Relaxed structures: amorphous SiO2/HfO2 with an oxide layer of 75% Li and 25% Ag

Each slab has the added oxide between SiO2 below and HfO2 above. Learned potentials melted, quenched and relaxed it. DFT then relaxed only its middle, for up to 12 steps.

A slab (Ag2Hf24Li6O100Si24), relaxed in r2SCAN:
156
Lattice="10.5 0 0 0 10.5 0 0 0 28" pbc="T T F"
O 7.376 3.233 5.151
O 6.539 0.26 5.559
Si 7.037 1.801 5.936
O 9.09 5.178 6.051
O 6.461 5.6 6.105
Si 7.638 4.477 6.192
O 8.537 1.467 6.464
O 10.352 9.984 6.52
O 4.227 7.091 6.565
O 6.605 8.215 6.623
O 0.634 2.072 6.744
O 5.668 2.308 6.676
O 10.481 7.232 6.779
Si 6.073 9.755 6.775
Si 5.798 6.813 6.934
O 4.453 9.65 6.912
O 2.06 8.692 7.046
Si 9.944 0.983 7.05
O 3.15 3.108 7.141
O 0.946 4.693 7.153
Si 10.15 5.696 7.176
Si 0.469 8.68 7.296
Si 3.575 8.362 7.382
Si 1.544 3.213 7.482
O 7.687 3.846 7.69
Si 4.573 2.698 7.802
O 6.627 10.364 8.191
O 5.784 6.479 8.541
O 9.738 0.863 8.651
O 5.279 3.87 8.716
O 9.519 5.755 8.67
O 4.537 1.378 8.758
O 0.088 8.867 8.878
O 3.736 7.984 8.971
O 1.504 2.949 9.07
Si 6.876 3.673 9.074
Si 5.978 0.838 9.323
O 6.975 2.118 9.594
Si 10.379 10.241 9.7
Si 4.804 7.013 9.756
O 7.621 4.708 10.134
Si 9.099 5.489 10.181
O 1.376 0.019 10.289
Si 0.949 3.419 10.527
O 5.853 0.088 10.72
O 10.237 4.488 10.693
O 4.155 5.858 10.686
O 5.606 7.971 10.806
O 9.377 9.705 10.927
O 9.204 6.91 10.99
O 2.286 4.09 11.075
O 0.401 2.164 11.355
Si 5.178 9.354 11.572
O 3.532 9.467 11.553
Si 1.925 9.77 11.644
Si 9.847 8.242 11.745
O 0.993 8.405 11.724
Li 8.046 0.501 11.832
Si 3.287 5.055 11.844
O 4.166 4.044 12.767
O 2.447 6.041 12.81
O 1.688 0.197 12.955
O 5.839 9.512 13.001
O 8.959 1.422 13.226
O 9.296 8.283 13.234
Hf 0.497 1.802 13.286
Ag 6.101 6.311 13.469
Ag 3.427 7.593 13.823
Li 7.423 8.78 13.838
O 1.043 3.56 13.874
Li 4.547 10.446 14.143
O 6.165 4.258 14.341
Si 4.599 3.999 14.369
Hf 1.626 5.231 14.723
Si 8.759 0.954 14.789
O 8.425 9.9 14.903
O 0.444 6.827 14.966
O 4.124 2.559 15.092
O 3.648 5.13 15.108
O 10.355 1.138 15.246
O 4.222 8.947 15.163
O 6.684 7.584 15.296
Hf 9.992 8.508 15.356
O 7.739 1.878 15.634
Li 7.33 3.83 15.702
Si 5.51 8.482 15.969
O 1.259 4.777 16.591
Si 3.722 2.236 16.682
O 0.858 9.267 16.674
O 2.453 1.258 16.77
Li 4.196 5.975 16.818
Li 10.28 6.052 16.84
O 8.982 7.686 16.824
O 6.046 9.814 16.798
O 8.654 4.976 16.921
O 5.865 4.917 16.968
Hf 0.492 0.892 17.275
Hf 7.251 6.379 17.339
O 5.191 7.533 17.299
O 8.981 0.066 17.394
Hf 7.148 1.027 17.416
O 5.157 1.881 17.436
O 3.44 3.553 17.59
O 2.438 6.869 17.893
O 10.25 2.533 17.981
Hf 2.071 4.971 18.399
O 7.334 2.69 18.483
Hf 1.829 8.649 18.542
Hf 5.458 3.848 18.558
Hf 9.032 3.921 18.619
Hf 9.098 8.918 18.65
Hf 5.575 8.984 18.741
O 7.338 7.819 18.787
O 3.698 9.644 18.943
O 0.128 7.787 19.021
O 0.183 5.066 19.128
O 7.206 5.173 19.113
O 0.454 10.366 19.054
O 7.059 10.38 19.136
O 3.991 5.194 19.209
O 2.012 3.879 20.77
O 5.506 3.88 20.769
O 9.009 3.884 20.764
O 2.006 9.13 20.767
O 5.515 9.132 20.765
O 9.005 9.132 20.767
O 2.008 1.155 20.967
O 5.511 1.155 20.961
O 9.009 1.16 20.952
O 2.011 6.405 20.962
O 5.509 6.407 20.959
O 9.008 6.408 20.96
Hf 7.261 0.04 21.25
Hf 7.258 5.292 21.25
Hf 0.256 0.042 21.251
Hf 3.758 0.043 21.25
Hf 0.258 5.294 21.25
Hf 3.76 5.29 21.255
Hf 9.009 2.626 22.346
Hf 5.51 7.876 22.35
Hf 2.009 2.628 22.354
Hf 5.511 2.625 22.352
Hf 2.009 7.877 22.35
Hf 9.008 7.877 22.351
O 0.257 3.92 22.721
O 3.758 3.918 22.728
O 7.257 3.917 22.72
O 0.254 9.17 22.722
O 3.759 9.169 22.719
O 7.258 9.169 22.725
O 0.254 1.479 22.777
O 3.76 1.477 22.778
O 7.263 1.476 22.775
O 0.259 6.728 22.776
O 3.761 6.729 22.778
O 7.257 6.726 22.777

A slab (Ag2Hf24Li6O100Si24), relaxed in r2SCAN:
156
Lattice="10.5 0 0 0 10.5 0 0 0 28" pbc="T T F"
O 6.931 1.698 5.31
O 6.355 4.455 5.54
O 7.755 9.486 5.535
O 8.863 3.273 5.659
O 6.727 7.056 5.809
O 9.401 7.14 5.897
Si 7.271 3.165 5.954
Si 6.895 0.259 6.112
O 0.881 2.665 6.147
O 5.298 10.439 6.114
O 4.234 6.1 6.224
Si 8.002 7.991 6.196
Si 5.842 5.8 6.355
O 1.516 6.285 6.363
O 3.029 1.208 6.732
Si 10.006 3.238 6.796
O 3.01 3.944 6.755
Si 2.876 5.554 6.948
Si 10.464 6.344 6.903
Si 2.219 2.569 7.066
O 10.113 4.796 7.242
Si 4.367 0.51 7.318
O 7.133 3.147 7.567
O 7.339 0.576 7.671
O 8.03 8.326 7.781
O 6.109 5.636 7.942
O 9.803 2.257 8.115
O 5.075 1.674 8.22
O 10.271 7.116 8.327
O 4.183 9.731 8.28
Si 6.678 1.872 8.438
O 2.779 5.827 8.548
O 1.797 2.549 8.646
Si 8.895 7.682 8.986
O 5.861 8.052 9.201
Si 0.364 2.244 9.342
Si 6.272 6.51 9.271
O 7.867 6.502 9.63
Si 4.624 9.014 9.655
Si 3.448 6.364 9.921
O 6.881 2.046 10.006
O 3.413 7.967 10.023
O 0.54 0.827 10.108
O 5.03 5.849 10.171
O 9.236 8.582 10.267
O 10.415 3.376 10.426
Li 5.06 1.365 10.456
O 5.062 10.047 10.758
O 2.609 5.686 11.111
Li 7.476 3.223 11.419
Si 0.837 0.525 11.683
O 0.36 7.059 11.74
Si 9.822 8.326 11.781
Ag 6.992 9.884 11.793
Li 4.998 5.326 12.004
O 2.381 0.217 12.053
Si 10.399 3.38 12.061
O 0.027 9.73 12.117
Si 1.485 6.001 12.235
O 4.284 1.853 12.26
O 0.378 1.878 12.471
O 6.002 3.929 12.611
O 0.867 4.557 12.617
O 8.986 3.768 12.723
O 4.746 6.975 12.862
O 8.731 8.169 12.943
Ag 6.773 7.439 13.005
O 6.859 1.475 13.147
Si 5.522 2.499 13.109
Si 3.303 0.871 13.213
O 2.2 6.509 13.566
Si 3.713 6.846 14.082
O 4.358 0.177 14.234
O 2.348 1.536 14.366
O 9.2 0.787 14.578
Si 7.734 1.447 14.579
O 4.87 2.741 14.581
Li 9.545 9.171 14.61
Hf 9.094 4.345 14.778
O 7.37 5.754 14.847
O 3.481 8.294 14.809
O 0.941 9.636 14.81
O 7.603 3.079 14.968
O 4.257 5.633 15.021
Li 5.22 9.197 14.99
O 10.469 3.119 15.287
Hf 5.809 4.468 15.339
Hf 0.584 1.144 15.584
Si 2.166 8.933 15.618
O 6.784 0.73 15.656
Hf 3.953 1.324 16.011
O 6.015 8.152 16.412
O 8.971 8.267 16.446
O 1.731 7.637 16.474
O 2.726 10.185 16.507
Hf 7.557 6.855 16.715
O 2.228 2.214 16.772
O 8.891 5.073 16.779
O 5.384 2.956 16.898
O 8.75 2.107 17.163
O 6.151 5.361 17.162
O 0.084 0.076 17.328
O 5.05 0.268 17.479
Hf 6.893 1.408 17.558
O 0.854 5.114 17.991
Hf 9.38 9.232 18.099
Hf 9.198 3.672 18.191
O 3.462 5.162 18.166
Hf 2.009 6.762 18.188
Hf 5.615 8.921 18.178
Li 1.84 0.163 18.315
Hf 2.087 3.547 18.256
O 7.494 10.177 18.337
Hf 5.241 4.247 18.541
O 7.315 7.638 18.649
O 3.862 7.939 18.711
O 0.346 2.674 18.81
O 7.217 3.152 18.818
O 0.357 7.945 18.796
O 3.88 2.737 18.868
O 2.084 1.057 20.4
O 5.586 1.057 20.399
O 9.082 1.051 20.397
O 2.078 6.306 20.398
O 5.584 6.308 20.395
O 9.087 6.301 20.396
O 2.084 3.582 20.588
O 5.584 3.583 20.586
O 9.084 3.577 20.592
O 2.084 8.832 20.589
O 5.583 8.834 20.587
O 9.085 8.828 20.589
Hf 0.334 2.463 20.881
Hf 3.834 2.466 20.881
Hf 7.333 2.464 20.882
Hf 0.333 7.712 20.882
Hf 3.832 7.718 20.878
Hf 7.333 7.715 20.876
Hf 2.083 5.05 21.98
Hf 9.084 5.049 21.98
Hf 5.584 5.051 21.977
Hf 2.084 10.299 21.981
Hf 5.585 10.3 21.98
Hf 9.084 10.297 21.98
O 3.832 6.341 22.348
O 7.333 6.342 22.348
O 0.332 1.089 22.352
O 3.834 1.091 22.352
O 7.334 1.091 22.356
O 0.335 3.898 22.407
O 3.834 3.9 22.406
O 7.331 3.901 22.407
O 0.331 6.339 22.357
O 0.334 9.148 22.408
O 3.835 9.149 22.408
O 7.333 9.149 22.403

A slab (Ag2Hf24Li6O100Si24), relaxed in r2SCAN:
156
Lattice="10.5 0 0 0 10.5 0 0 0 28" pbc="T T F"
O 0.493 5.216 5.281
O 2.573 7.153 5.469
O 10.473 7.84 5.724
O 10.097 2.412 5.885
Si 1.056 6.641 5.907
O 5.292 7.533 5.989
O 3.752 9.564 6.021
O 7.954 8.522 6.134
Si 0.107 3.94 6.273
O 7.368 5.939 6.349
Si 3.743 7.962 6.321
O 5.491 1.182 6.487
Si 6.806 7.455 6.604
O 10.063 10.273 6.611
Si 9.496 8.738 6.676
O 2.925 1.389 6.76
Si 4.159 0.345 6.913
O 8.011 1.134 7.021
Si 9.605 1.288 6.993
O 1.523 3.655 6.977
O 6.892 3.44 7.141
O 9.396 4.462 7.211
Si 6.64 1.864 7.419
Si 7.82 4.749 7.374
O 1.114 6.364 7.499
Si 2.595 2.684 7.651
O 3.295 7.754 7.886
O 3.906 3.559 7.97
O 6.683 7.696 8.216
O 9.544 8.254 8.238
O 5.128 5.672 8.438
O 4.412 10.347 8.45
O 10.08 1.79 8.487
Si 2.109 6.927 8.631
O 7.615 5.301 8.893
O 6.284 1.548 8.984
O 2.072 2.208 9.087
Si 4.027 4.717 9.091
Si 6.416 6.373 9.101
O 2.692 5.601 9.334
O 1.239 7.834 9.602
Si 5.24 0.508 9.683
Si 0.671 1.733 9.716
Si 10.104 7.91 9.727
Li 8.703 3.285 10.066
O 9.548 6.473 10.195
O 0.876 0.336 10.446
O 4.333 1.424 10.636
O 10.481 2.908 10.644
O 4.505 4.383 10.626
O 5.964 9.906 10.599
O 6.266 6.685 10.663
O 9.789 8.987 10.886
O 8.158 4.415 11.343
O 2.151 3.849 11.488
Si 9.043 5.713 11.561
Li 6.328 4.259 11.651
Si 0.521 9.748 11.678
Si 0.625 3.715 11.945
Si 3.581 4.369 12.056
Si 4.046 1.485 12.232
O 0 5.207 12.21
O 1.541 8.606 12.166
Si 6.278 9.863 12.225
Si 6.597 6.827 12.289
O 2.499 1.125 12.399
O 8.231 6.844 12.422
Ag 3.624 8.404 12.362
O 4.317 3.027 12.74
Li 1.567 6.659 12.661
O 5.855 8.277 12.657
O 7.687 10.214 12.711
O 5.046 0.346 12.896
O 3.297 5.678 12.91
O 0.167 0.206 12.972
O 6.006 5.589 13.099
O 0.476 2.766 13.211
Si 1.263 1.343 13.47
Li 8.517 0.511 14.112
Ag 6.723 3.707 14.187
Li 4.551 6.192 14.662
Li 5.739 0.554 14.828
O 7.212 1.706 14.778
O 1.937 1.38 14.855
O 3.501 6.803 16.32
O 8.662 10.344 16.432
O 3.431 3.422 16.506
O 8.672 3.495 16.533
O 6.208 6.877 16.476
O 8.691 6.907 16.525
O 3.444 10.313 16.511
O 6.156 10.262 16.488
O 0.967 3.463 16.604
O 6.183 3.558 16.591
O 1.015 6.882 16.563
O 0.957 10.237 16.637
Hf 2.238 1.633 16.835
Hf 7.521 1.704 16.763
Hf 7.535 8.633 16.938
Hf 2.252 5.117 16.954
Hf 7.547 5.184 16.996
Hf 2.244 8.623 16.95
Hf 4.866 6.867 18.022
Hf 4.838 10.373 18.032
Hf 10.075 10.398 18.048
Hf 4.823 3.376 18.051
Hf 10.093 3.395 18.054
Hf 10.12 6.901 18.059
O 9.004 1.643 18.216
O 3.736 1.619 18.26
O 3.713 5.167 18.336
O 3.722 8.564 18.311
O 8.969 8.65 18.345
O 6.237 1.631 18.43
O 8.988 5.174 18.394
O 0.995 1.627 18.491
O 1.005 5.172 18.541
O 6.256 8.606 18.509
O 6.25 5.21 18.551
O 1.01 8.577 18.553
O 5.094 3.394 20.199
O 10.346 3.388 20.188
O 5.093 6.89 20.199
O 10.343 6.887 20.189
O 5.094 10.39 20.196
O 10.345 10.387 20.192
O 2.375 3.385 20.393
O 7.624 3.386 20.384
O 2.374 6.888 20.394
O 7.621 6.884 20.39
O 2.374 10.386 20.396
O 7.624 10.386 20.383
Hf 1.261 1.636 20.678
Hf 6.509 1.636 20.674
Hf 1.262 5.136 20.674
Hf 6.507 5.134 20.682
Hf 1.26 8.635 20.677
Hf 6.509 8.636 20.676
Hf 3.846 3.386 21.785
Hf 9.097 3.383 21.773
Hf 3.846 6.886 21.786
Hf 9.098 6.883 21.775
Hf 3.848 10.386 21.784
Hf 9.095 10.384 21.774
O 10.392 1.639 22.148
O 10.393 5.133 22.145
O 10.393 8.632 22.149
O 2.701 1.636 22.21
O 5.144 1.639 22.151
O 7.951 1.634 22.197
O 2.701 5.137 22.205
O 5.144 5.137 22.16
O 7.951 5.132 22.203
O 2.703 8.637 22.209
O 5.146 8.639 22.155
O 7.952 8.637 22.198

A slab (Ag2Hf24Li6O100Si24), relaxed in r2SCAN:
156
Lattice="10.5 0 0 0 10.5 0 0 0 28" pbc="T T F"
O 1.396 0.926 5.383
O 4.021 1.155 5.425
O 2.792 8.955 5.43
O 6.609 2.054 5.579
O 0.823 3.657 5.689
Si 2.76 0.124 5.844
O 9.337 1.757 5.831
O 4.261 6.503 5.88
O 4.731 3.863 5.954
Si 0.438 2.083 6.074
Si 5.057 2.26 6.112
O 1.676 6.366 6.278
Si 2.963 7.455 6.261
O 9.622 5.495 6.49
Si 7.914 2.068 6.584
Si 0.707 5.04 6.627
Si 5.08 5.308 6.679
O 6.716 5.609 6.691
O 8.079 3.522 7.288
Si 8.201 5.135 7.26
O 2.84 0.066 7.463
O 0.707 1.94 7.656
O 5.08 1.998 7.724
O 3.342 8.028 7.738
O 7.493 1.018 7.775
O 5.368 9.921 8.038
O 1.086 4.467 8.14
O 4.499 5.243 8.208
Si 3.788 9.513 8.231
Si 6.01 0.874 8.453
O 8.447 5.785 8.717
Si 0.792 3.009 8.858
Ag 1.076 9.726 9.517
O 2.083 2.551 9.639
Li 7.712 9.197 9.691
O 10.01 3.011 9.83
Si 4.872 5.069 9.81
O 3.237 9.472 9.759
O 9.493 9.715 9.834
O 6.239 0.977 10.023
O 6.458 4.845 9.991
Si 7.618 5.958 10.062
O 6.96 7.462 10.179
O 4.182 3.766 10.432
O 4.603 6.511 10.616
Li 2.776 7.167 10.675
Si 3.159 2.54 10.837
O 3.715 1.04 10.881
O 8.662 5.673 11.212
O 7.945 2.403 11.347
Si 9.541 2.484 11.299
Si 5.732 7.6 11.35
O 5.184 9.122 11.29
Si 9.424 10.086 11.396
Si 3.723 9.946 11.528
Si 6.872 1.171 11.55
O 10.19 1.038 11.655
O 7.805 10.282 11.689
O 2.752 8.577 11.921
O 2.392 3.021 12.161
O 10.024 8.823 12.224
O 9.97 3.717 12.336
O 2.243 6.209 12.32
Si 9.072 5.106 12.647
O 5.865 1.483 12.715
O 6.372 7.169 12.716
O 10.314 6.089 13.09
O 3.605 10.479 13.078
Hf 1.515 4.417 13.181
Si 2.519 7.569 13.184
Si 10.21 7.754 13.447
O 7.958 5.06 13.729
O 1.189 8.013 14.038
Li 7.806 9.501 13.996
O 8.74 0.602 14.155
O 3.678 7.371 14.323
O 8.91 7.875 14.329
Hf 4.515 1.091 14.434
O 2.967 4.918 14.409
Li 6.771 3.929 14.675
Hf 7.152 6.842 14.729
O 0.959 3.408 14.773
O 5.584 5.531 14.818
Ag 0.354 1.167 14.907
Si 4.061 5.927 15.027
O 6.5 8.618 15.234
O 6.318 1.054 15.335
Si 7.95 1.317 15.335
O 3.62 2.579 15.253
O 8.255 2.913 15.45
O 4.124 10.333 15.997
Hf 2.299 3.84 16.272
O 7.942 5.948 16.467
O 3.715 5.621 16.594
O 8.145 0.44 16.73
O 1.04 0.004 16.765
O 0.605 5.021 16.832
Hf 6.067 9.769 16.897
Hf 9.024 4.134 17.005
Hf 2.733 9.507 17.223
O 2.142 7.686 17.647
Li 9.212 9.404 17.616
O 9.893 2.495 17.739
O 4.595 8.513 17.744
O 2.269 2.595 17.78
O 7.301 8.588 17.886
O 7.484 3.37 17.993
O 9.767 7.708 18.134
Hf 0.837 1.264 18.349
Hf 0.728 6.398 18.332
Hf 4.163 6.646 18.394
Hf 7.908 6.831 18.375
Hf 7.939 1.543 18.474
O 6.12 0.565 18.567
Li 4.061 1.626 18.686
O 9.409 5.271 18.831
O 5.987 5.922 18.766
O 2.6 0.086 18.869
O 2.568 5.486 18.95
O 9.566 0.254 18.96
O 0.792 1.438 20.527
O 4.302 1.438 20.529
O 7.792 1.439 20.53
O 0.796 6.689 20.527
O 4.3 6.687 20.528
O 7.794 6.689 20.528
O 0.796 4.158 20.716
O 4.298 4.157 20.718
O 7.8 4.159 20.72
O 0.792 9.409 20.73
O 4.296 9.409 20.727
O 7.79 9.408 20.729
Hf 2.544 0.02 21.011
Hf 6.044 0.025 21.017
Hf 9.54 0.021 21.014
Hf 2.548 5.272 21.005
Hf 6.048 5.275 21.005
Hf 9.548 5.273 21.006
Hf 0.794 2.686 22.11
Hf 4.296 2.686 22.112
Hf 7.796 2.687 22.114
Hf 0.793 7.932 22.116
Hf 4.294 7.933 22.116
Hf 7.791 7.933 22.117
O 2.544 1.386 22.483
O 6.045 1.39 22.493
O 9.541 1.387 22.486
O 2.545 3.828 22.53
O 6.047 3.833 22.531
O 9.549 3.831 22.536
O 2.544 6.633 22.483
O 6.045 6.635 22.487
O 9.544 6.635 22.485
O 2.544 9.076 22.539
O 6.041 9.08 22.545
O 9.54 9.077 22.541

A slab (Ag2Hf24Li6O100Si24), relaxed in r2SCAN:
156
Lattice="10.5 0 0 0 10.5 0 0 0 28" pbc="T T F"
O 1.267 0.123 5.493
O 0.49 7.967 5.598
O 6.557 0.323 5.688
O 2.345 2.781 5.665
O 9.202 10.196 5.734
O 3.813 0.568 5.805
O 9.549 5.747 5.986
Si 2.338 1.19 6.123
O 5.148 8.707 6.094
Si 0.176 9.542 6.065
O 1.743 5.409 6.151
O 7.135 4.186 6.311
O 4.388 4.452 6.378
Si 0.481 6.482 6.384
O 7.004 6.656 6.407
Si 5.132 10.328 6.351
Si 2.765 4.144 6.521
Si 7.849 10.387 6.619
Si 8.097 5.47 6.687
Si 6.256 7.944 7.026
Si 5.749 4.013 7.202
O 7.51 8.94 7.29
O 1.971 1.234 7.706
O 0.181 9.492 7.68
O 5.652 2.505 7.756
O 7.8 0.941 7.88
O 5.297 0.058 7.976
O 0.517 6.892 7.958
O 2.685 3.723 8.091
O 8.501 5.274 8.262
O 5.387 7.601 8.356
Si 6.307 1.23 8.528
O 5.978 4.854 8.592
Si 0.326 8.301 8.748
Si 2.272 2.344 8.836
Si 7.298 5.274 9.43
O 0.789 2.547 9.533
Li 10.418 4.28 9.48
O 1.803 8.402 9.499
O 9.617 8.324 9.777
Li 10.244 1.04 9.931
Si 5.755 7.757 9.91
O 6.397 1.246 10.135
O 3.248 2.019 10.087
O 6.934 6.666 10.173
O 6.342 9.17 10.344
O 7.867 4.295 10.542
O 4.335 7.556 10.589
Si 2.755 7.855 10.72
O 8.525 10.449 10.855
O 2.245 6.394 11.126
Si 6.91 10.487 11.064
O 0.055 4.995 11.179
Si 9.5 9.169 11.197
O 0.38 10.048 11.297
Si 2.901 2.321 11.678
Li 10.4 3.175 11.768
O 2.766 9.063 11.825
Li 9.45 6.352 11.915
O 2.172 3.759 11.959
Si 1.434 5.259 11.956
Si 7.738 4.251 12.211
O 1.999 1.129 12.346
O 9.2 8.174 12.344
O 4.317 2.236 12.39
O 6.117 4.091 12.444
Si 1.588 10.051 12.414
O 8.737 3.041 12.555
O 6.553 10.432 12.61
O 8.081 5.643 12.96
Si 5.254 3.091 13.384
O 1.173 5.893 13.411
Li 8.56 7.36 13.824
O 1.209 9.39 13.814
Li 4.205 8.839 13.942
O 6.374 2.099 13.972
Si 6.456 0.502 14.171
O 4.413 3.753 14.561
Hf 1.262 7.472 14.638
Ag 8.691 2.833 14.666
Ag 6.75 5.575 14.698
O 3.336 7.414 14.73
O 5.011 10.438 14.678
O 7.799 0.24 15.026
O 9.782 7.259 15.179
O 5.471 5.579 16.398
O 5.519 1.888 16.524
Hf 4.261 0.136 16.63
Hf 4.234 3.633 16.561
O 1.503 7.068 16.587
O 5.173 8.748 16.612
O 2.975 1.933 16.735
Hf 3.774 7.167 16.68
Hf 8.918 0.18 16.788
O 8.277 2.495 16.766
O 2.981 5.172 16.842
O 7.821 8.814 16.844
O 2.762 9.221 16.752
O 8.334 5.279 16.942
O 0.065 1.238 17.117
Hf 9.218 7.354 17.097
O 10.241 9.19 17.233
Si 8.922 3.842 17.488
O 0.014 3.955 17.737
Hf 1.537 1.934 18.173
Hf 6.525 1.956 18.23
Hf 1.471 5.481 18.225
Hf 6.462 5.522 18.228
Hf 1.439 8.764 18.203
Hf 6.364 8.778 18.241
O 5.41 3.726 18.289
O 5.356 0.164 18.354
O 5.247 7.077 18.459
O 7.945 0.37 18.553
O 0.036 6.955 18.552
O 7.775 7.141 18.721
O 2.685 7.17 18.734
O 2.286 0.158 18.774
O 2.446 3.686 18.79
O 7.941 3.681 18.804
O 1.399 1.926 20.388
O 6.646 1.931 20.393
O 1.391 5.429 20.392
O 6.643 5.425 20.378
O 1.393 8.92 20.393
O 6.646 8.921 20.386
O 3.924 1.924 20.587
O 9.172 1.928 20.581
O 3.917 5.425 20.58
O 9.17 5.428 20.59
O 3.921 8.923 20.581
O 9.171 8.929 20.594
Hf 2.808 0.174 20.872
Hf 8.059 0.178 20.877
Hf 2.807 3.675 20.871
Hf 8.056 3.678 20.871
Hf 2.803 7.175 20.875
Hf 8.058 7.177 20.872
Hf 0.143 1.927 21.97
Hf 5.392 1.925 21.976
Hf 0.141 5.426 21.979
Hf 5.394 5.424 21.963
Hf 0.144 8.926 21.98
Hf 5.392 8.922 21.969
O 1.437 0.177 22.343
O 6.685 0.174 22.344
O 1.436 3.678 22.343
O 6.686 3.681 22.344
O 6.685 7.171 22.339
O 4.245 0.173 22.4
O 9.497 0.183 22.405
O 4.245 3.676 22.397
O 9.494 3.675 22.4
O 1.435 7.177 22.353
O 4.245 7.175 22.396
O 9.493 7.178 22.405

A slab (Ag2Hf24Li6O100Si24), relaxed in r2SCAN:
156
Lattice="10.5 0 0 0 10.5 0 0 0 28" pbc="T T F"
O 7.506 3.908 5.246
O 5.923 6.235 5.436
O 10.264 2.8 5.524
Si 8.931 3.667 6.032
Si 6.281 4.722 6.008
O 4.933 3.802 6.079
O 3.517 6.931 6.065
O 5.306 8.948 6.078
O 1.143 0.468 6.154
O 2.437 2.69 6.16
O 9.44 5.187 6.342
Si 5.055 7.336 6.302
O 4.754 1.205 6.372
Si 0.943 2.064 6.439
O 1.452 8.335 6.56
Si 3.985 2.627 6.709
O 1.377 5.684 6.885
Si 4.836 10.209 7.036
Si 2.263 7.018 7.068
Si 1.723 9.815 7.139
O 8.547 2.899 7.415
O 6.855 5.044 7.497
O 3.308 9.922 7.464
Si 10.419 5.594 7.564
O 5.298 7.05 7.889
O 0.447 2.175 8.009
O 3.798 2.827 8.313
O 10.167 6.987 8.34
O 5.816 10.239 8.342
Si 6.586 6.3 8.481
O 7.691 7.498 8.546
Si 9.658 3 8.594
O 2.628 7.058 8.649
O 1.031 9.946 8.56
O 10.247 4.505 8.746
Si 9.05 7.382 9.437
O 8.07 3.71 9.831
O 4.215 8.854 9.84
Si 5.161 10.158 9.84
Si 3.57 2.428 9.879
O 9.775 2.083 10.037
O 6.346 5.726 9.975
Si 3.077 7.751 10.037
Si 0.567 9.442 9.998
O 4.227 0.944 10.119
O 9.592 8.778 10.054
O 1.984 2.267 10.238
Si 7.71 5.014 10.645
O 8.809 6.243 10.569
O 1.709 8.45 10.583
Li 7.972 2.124 10.752
Si 0.615 1.801 10.929
O 4.218 3.504 10.853
O 6.335 10.063 10.961
O 0.639 0.16 11.069
Li 4.809 5.185 11.063
O 3.655 6.796 11.263
O 7.198 4.685 12.135
Li 1.96 9.848 12.215
O 0.465 2.419 12.397
Si 6.183 9.555 12.541
O 4.706 8.866 12.566
Ag 3.975 2.751 12.809
Si 3.846 7.5 12.803
O 7.222 8.306 12.805
O 2.351 8.067 13.08
O 6.37 0.291 13.525
O 9.207 3.854 13.625
Si 7.71 4.483 13.685
Si 10.233 2.596 13.862
O 1.468 10.315 13.94
O 4.364 6.562 13.975
O 7.829 6.05 14.224
O 9.535 1.204 14.301
Si 7.545 7.665 14.273
O 6.754 3.415 14.386
Si 2.089 8.911 14.474
O 4.005 1.855 14.659
Hf 5.858 1.661 15.027
O 0.788 3.044 14.994
O 8.688 8.558 15.003
O 0.8 8.225 15.164
O 6.332 7.999 15.31
O 3.468 8.918 15.274
Hf 10.217 10.051 15.276
Ag 10.33 6.365 15.408
Li 2.358 1.399 15.541
Hf 4.51 7.335 16.007
O 6.121 0.206 16.542
O 1.303 10.42 16.528
O 5.599 2.651 16.8
O 5.231 5.548 16.796
Hf 0.771 3.652 16.926
O 9.585 4.979 16.859
O 2.361 5.059 16.881
O 9.017 10.232 16.88
Hf 7.28 9.082 17.009
O 2.418 2.52 17.249
Hf 4.047 3.722 17.443
O 3.025 7.678 17.517
O 10.027 2.386 17.742
O 5.547 8.038 17.689
Li 8.265 3.563 17.785
O 7.938 7.341 17.876
Hf 2.018 9.428 18.059
Hf 5.8 1.225 18.433
O 0.581 7.477 18.419
Hf 2.182 6.184 18.523
Hf 9.454 6.2 18.479
Hf 6.053 6.269 18.5
Hf 9.186 0.847 18.566
O 7.545 2.074 18.619
O 3.687 10.276 18.791
O 7.384 10.036 18.901
Li 2.773 1.632 18.989
O 4.38 2.559 18.989
O 0.607 4.843 18.952
O 7.617 5.034 18.951
O 4.079 5.235 18.987
O 0.448 10.22 19.061
O 2.275 0.91 20.642
O 5.776 0.914 20.642
O 9.276 0.909 20.643
O 2.274 6.157 20.626
O 5.772 6.161 20.625
O 9.278 6.158 20.629
O 2.275 3.628 20.827
O 5.777 3.633 20.829
O 9.279 3.628 20.825
O 2.274 8.883 20.833
O 5.777 8.886 20.837
O 9.274 8.882 20.833
Hf 0.527 4.745 21.108
Hf 4.025 4.744 21.108
Hf 7.529 4.744 21.106
Hf 0.525 9.997 21.125
Hf 4.025 9.997 21.124
Hf 7.526 9.998 21.127
Hf 2.276 2.16 22.224
Hf 5.777 2.162 22.224
Hf 9.278 2.162 22.224
Hf 2.274 7.403 22.215
Hf 5.775 7.404 22.215
Hf 9.275 7.406 22.216
O 0.529 0.863 22.601
O 4.027 0.862 22.6
O 7.527 0.865 22.601
O 0.526 3.307 22.643
O 4.025 3.305 22.64
O 7.529 3.307 22.639
O 0.528 6.108 22.585
O 4.024 6.107 22.583
O 7.524 6.11 22.579
O 4.023 8.548 22.644
O 0.523 8.55 22.646
O 7.526 8.55 22.648
